Relaxed surfaces of Nb3Sb2Te5 (I-43m)

Miller indices refer to the conventional cell with roughly a = 9.9 Å. A slab's termination, or an adsorbate's site, needn't be the most stable one. Unless it was free, the lattice is the bulk crystal's, which may come from another functional.

A (110) slab (12 Nb, 8 Sb and 20 Te atoms), relaxed in r2SCAN with the first 14 atoms held:
40
Lattice="8.5674 0 0 -2.8558 8.0774 0 0 0 28.7705" pbc="T T F"
Sb 2.844 0 12.636
Te 5.773 0 12.636
Sb -0.948 2.682 12.636
Nb 1.958 2.769 12.636
Nb 3.753 5.308 12.636
Te -1.924 5.443 12.636
Te 4.284 3.029 14.385
Te 1.428 5.048 14.385
Te 0.931 1.317 14.918
Nb 6.609 1.385 15.035
Nb -0.898 6.693 15.035
Sb 4.763 6.737 14.959
Te 4.284 0 16.134
Te -1.428 4.039 16.134
Te 6.796 1.282 7.272
Te 3.763 5.386 7.707
Sb 1.929 2.812 7.818
Nb 4.742 2.715 8.247
Nb 1.013 5.333 8.4
Te -1.443 4.25 9.006
Te 1.243 8.037 9.011
Te 0.885 1.346 10.185
Nb 6.527 1.444 10.198
Sb 4.726 6.773 10.181
Nb -0.907 6.721 10.303
Te 4.265 3.039 10.949
Te 1.417 5.055 11.024
Sb 1.924 2.72 17.277
Nb 4.805 2.66 17.254
Te 3.771 5.333 17.329
Nb 0.906 5.417 17.256
Te 7.1 1.044 17.876
Te -1.384 7.043 17.876
Nb 0.864 1.223 19.456
Nb 4.871 6.89 19.472
Sb 5.667 4.153 19.656
Sb 2.026 6.729 19.657
Te 3.714 1.414 19.774
Te 0.094 3.974 19.773
Te 0.03 0.045 21.729

A (100) slab (18 Nb, 12 Sb and 30 Te atoms), relaxed in r2SCAN:
60
Lattice="9.8928 0 0 0 9.8928 0 0 0 29.6192" pbc="T T F"
Te 4.946 0 7.487
Sb 6.58 3.319 8.11
Sb 3.313 6.574 8.11
Te 3.458 3.469 8.181
Te 6.435 6.423 8.181
Nb 0 0 8.977
Te 9.876 2.735 9.333
Te 0.017 7.158 9.333
Te 7.323 0.004 9.707
Te 2.57 9.889 9.707
Nb 4.948 1.594 9.909
Nb 1.638 4.944 9.886
Nb 8.255 4.948 9.886
Nb 4.945 8.299 9.909
Nb 0 0 11.492
Sb 3.307 3.3 11.51
Te 6.561 3.325 11.497
Te 3.332 6.567 11.497
Sb 6.585 6.593 11.51
Te 4.946 0 12.332
Te 0 4.946 12.275
Te 1.626 1.658 13.187
Sb 8.24 1.683 13.16
Sb 1.653 8.21 13.16
Te 8.267 8.235 13.187
Nb 4.946 4.946 13.269
Nb 3.381 0 14.81
Nb 6.511 0 14.81
Te 4.946 2.464 14.81
Nb 0 3.413 14.81
Te 2.465 4.946 14.81
Te 7.428 4.946 14.81
Nb 0 6.48 14.81
Te 4.946 7.429 14.81
Te 8.267 1.658 16.432
Nb 4.946 4.946 16.35
Te 1.626 8.235 16.432
Sb 1.653 1.683 16.46
Sb 8.24 8.21 16.46
Te 4.946 0 17.287
Te 0 4.946 17.344
Nb 0 0 18.128
Te 3.332 3.325 18.122
Sb 6.585 3.3 18.109
Sb 3.307 6.593 18.109
Te 6.561 6.567 18.122
Nb 4.945 1.594 19.71
Nb 1.638 4.948 19.733
Nb 8.255 4.944 19.733
Nb 4.948 8.299 19.71
Te 2.57 0.004 19.913
Te 7.323 9.889 19.913
Te 0.017 2.735 20.287
Te 9.876 7.158 20.287
Nb 0 0 20.642
Te 6.435 3.469 21.438
Te 3.458 6.423 21.438
Sb 3.313 3.319 21.509
Sb 6.58 6.574 21.509
Te 4.946 0 22.132

A (100) slab (18 Nb, 12 Sb and 30 Te atoms), relaxed in r2SCAN:
60
Lattice="9.8928 0 0 0 9.8928 0 0 0 29.6192" pbc="T T F"
Te 4.946 0 7.443
Sb 6.706 3.427 8.087
Te 3.343 3.56 8.129
Te 6.55 6.333 8.129
Sb 3.187 6.466 8.087
Nb 0 0 8.92
Te 2.597 0.006 9.606
Te 9.882 2.651 9.604
Te 0.011 7.242 9.604
Te 7.295 9.887 9.606
Nb 4.952 1.609 9.854
Nb 1.615 4.948 9.938
Nb 8.278 4.945 9.938
Nb 4.941 8.283 9.854
Nb 0 0 11.445
Sb 3.313 3.292 11.503
Te 6.554 3.323 11.486
Te 3.339 6.569 11.486
Sb 6.58 6.601 11.503
Te 4.946 0 12.285
Te 0 4.946 12.354
Te 1.634 1.626 13.188
Sb 8.227 1.657 13.161
Sb 1.666 8.236 13.161
Te 8.259 8.266 13.188
Nb 4.946 4.946 13.266
Nb 3.402 0 14.81
Nb 6.491 0 14.81
Te 4.946 2.464 14.81
Nb 0 3.389 14.81
Te 2.472 4.946 14.81
Te 7.421 4.946 14.81
Nb 0 6.504 14.81
Te 4.946 7.429 14.81
Te 8.259 1.626 16.431
Nb 4.946 4.946 16.354
Te 1.634 8.266 16.431
Sb 1.666 1.657 16.458
Sb 8.227 8.236 16.458
Te 4.946 0 17.334
Te 0 4.946 17.265
Te 3.339 3.323 18.133
Sb 6.58 3.292 18.116
Sb 3.313 6.601 18.116
Te 6.554 6.569 18.133
Nb 0 0 18.174
Nb 1.615 4.945 19.681
Nb 8.278 4.948 19.681
Nb 4.941 1.609 19.765
Nb 4.952 8.283 19.765
Te 7.295 0.006 20.014
Te 0.011 2.651 20.015
Te 9.882 7.242 20.015
Te 2.597 9.887 20.014
Nb 0 0 20.7
Sb 3.187 3.427 21.532
Te 6.55 3.56 21.49
Te 3.343 6.333 21.49
Sb 6.706 6.466 21.532
Te 4.946 0 22.176

A (110) slab (12 Nb, 8 Sb and 20 Te atoms), relaxed in r2SCAN with the first 16 atoms held:
40
Lattice="8.5674 0 0 -2.8558 8.0774 0 0 0 28.238" pbc="T T F"
Sb 2.844 0 12.104
Te 5.773 0 12.104
Sb -0.948 2.682 12.104
Nb 1.958 2.769 12.104
Nb 3.753 5.308 12.104
Te -1.924 5.443 12.104
Te 4.284 3.029 13.853
Te 1.428 5.048 13.853
Te 0.931 1.317 14.385
Sb 4.763 6.737 14.426
Nb 6.609 1.385 14.502
Nb -0.898 6.693 14.502
Te 4.284 0 15.602
Te -1.428 4.039 15.602
Nb 4.814 2.654 16.701
Nb 0.898 5.423 16.701
Te 3.781 5.347 7.207
Sb 1.993 2.819 7.325
Nb 4.702 2.722 7.854
Nb 0.999 5.34 7.854
Te 4.277 0.005 8.343
Te -1.421 4.034 8.343
Te 0.91 1.287 9.626
Sb 4.777 6.755 9.627
Nb 6.552 1.444 9.735
Nb -0.823 6.659 9.735
Te 4.272 3.033 10.47
Te 1.435 5.039 10.47
Sb 1.92 2.716 16.754
Te 3.776 5.34 16.806
Te 7.122 1.016 17.322
Te -1.416 7.053 17.322
Nb 0.889 1.257 18.961
Nb 4.836 6.839 18.978
Sb 5.666 4.102 19.139
Sb 1.979 6.709 19.139
Te 3.735 1.443 19.201
Te 0.116 4.003 19.201
Te 7.461 0.822 20.955
Te -1.712 7.309 20.955

A (211) slab (18 Nb, 12 Sb and 30 Te atoms), relaxed in r2SCAN with the first 24 atoms held:
60
Lattice="8.5674 0 0 0 13.9905 0 0 0 26.8961" pbc="T T F"
Te 4.284 3.498 11.429
Sb 2.844 6.995 11.429
Te 5.773 6.995 11.429
Te 4.284 10.493 11.429
Te 7.14 1.749 12.438
Te 7.14 12.242 12.438
Nb 0.898 0 12.698
Te 0.931 4.714 12.746
Te 0.931 9.277 12.746
Te 3.787 0 12.833
Nb 6.609 4.597 12.813
Nb 6.609 9.394 12.813
Sb 1.908 2.322 14.127
Nb 4.814 2.398 14.083
Sb 7.619 6.995 14.11
Nb 4.814 11.592 14.083
Sb 1.908 11.668 14.127
Nb 1.958 6.995 14.198
Te 4.284 5.246 14.458
Te 4.284 8.744 14.458
Te 0.062 0 15.467
Sb 5.7 0 15.467
Te 7.14 3.498 15.467
Te 7.14 10.493 15.467
Te 3.373 0 7.283
Te 4.126 5.024 8.249
Te 4.126 8.967 8.249
Te 6.649 2.119 8.589
Te 6.649 11.872 8.589
Te 0.729 6.995 8.817
Nb 6.412 6.995 8.819
Nb 3.828 2.286 8.911
Nb 3.828 11.705 8.911
Sb 7.577 4.56 9.898
Sb 7.577 9.431 9.898
Nb 1.965 4.578 10.052
Nb 1.965 9.413 10.052
Sb 4.829 0 10.19
Nb 7.659 0 10.221
Te 1.431 1.771 10.306
Te 1.431 12.22 10.306
Te 1.438 5.279 16.495
Te 1.438 8.711 16.495
Nb 3.773 6.995 16.692
Te 6.618 6.995 16.776
Nb 0.879 2.421 16.875
Te 3.806 2.383 16.922
Nb 0.879 11.569 16.875
Te 3.806 11.607 16.922
Nb 7.603 4.656 18.044
Nb 7.603 9.334 18.044
Sb 2.1 0 18.129
Nb 4.968 0 18.105
Sb 4.699 4.906 18.356
Sb 4.699 9.084 18.356
Te 7.097 1.827 18.515
Te 7.097 12.163 18.515
Te 1.236 3.6 19.451
Te 1.236 10.391 19.451
Sb 7.71 6.995 19.594

A (111) slab (24 Nb, 16 Sb and 40 Te atoms), relaxed in r2SCAN with the first 38 atoms held:
80
Lattice="13.9905 0 0 6.9953 12.1161 0 0 0 26.1302" pbc="T T F"
Te 2.281 1.317 11.115
Nb 6.995 1.269 11.082
Te 11.709 1.317 11.115
Nb 4.597 5.423 11.082
Nb 9.394 5.423 11.082
Te 6.995 9.482 11.115
Te 12.242 5.048 11.612
Te 15.739 5.048 11.612
Te 10.493 8.077 11.612
Te 17.488 8.077 11.612
Te 12.242 11.106 11.612
Te 15.739 11.106 11.612
Sb 4.673 2.698 12.092
Sb 9.318 2.698 12.092
Nb 13.991 2.769 12.142
Sb 6.995 6.72 12.092
Nb 9.394 10.731 12.142
Nb 18.587 10.731 12.142
Sb 0 0 13.029
Te 13.991 8.077 13.102
Nb 13.991 5.308 13.937
Nb 11.592 9.462 13.937
Nb 16.389 9.462 13.937
Te 6.995 1.404 13.971
Te 4.714 5.356 13.971
Te 9.277 5.356 13.971
Te 3.498 0 14.468
Te 10.493 0 14.468
Te 1.749 3.029 14.468
Te 12.242 3.029 14.468
Te 5.246 9.087 14.468
Te 8.744 9.087 14.468
Sb 11.668 6.737 14.948
Sb 16.313 6.737 14.948
Sb 13.991 10.759 14.948
Nb 4.597 2.654 14.998
Nb 9.394 2.654 14.998
Nb 6.995 6.808 14.998
Te 0 0 7.681
Te 13.991 5.644 8.094
Te 11.883 9.294 8.094
Te 16.098 9.294 8.094
Nb 2.446 1.412 8.416
Nb 11.545 1.412 8.416
Nb 6.995 9.292 8.416
Te 5.26 0.91 8.699
Te 8.73 0.91 8.699
Te 3.418 4.101 8.699
Te 10.573 4.101 8.699
Te 5.153 7.106 8.699
Te 8.838 7.106 8.699
Sb 13.991 2.872 9.114
Sb 9.482 10.68 9.114
Sb 18.499 10.68 9.114
Nb 11.632 6.716 9.369
Nb 16.349 6.716 9.369
Nb 13.991 10.801 9.369
Te 6.995 4.039 10.242
Sb 13.991 8.077 10.225
Sb 6.995 4.039 15.78
Te 0 0 15.871
Nb 2.348 1.355 16.712
Nb 11.643 1.355 16.712
Nb 6.995 9.405 16.712
Te 13.991 5.207 17.048
Te 11.505 9.513 17.048
Te 16.476 9.513 17.048
Te 5.15 0.967 17.369
Te 8.841 0.967 17.369
Te 3.412 3.976 17.369
Te 10.578 3.976 17.369
Te 5.258 7.173 17.369
Te 8.733 7.173 17.369
Nb 11.53 6.657 17.638
Nb 16.451 6.657 17.638
Nb 13.991 10.919 17.638
Sb 13.991 2.366 17.994
Sb 9.044 10.933 17.994
Sb 18.937 10.933 17.994
Sb 13.991 8.077 18.469
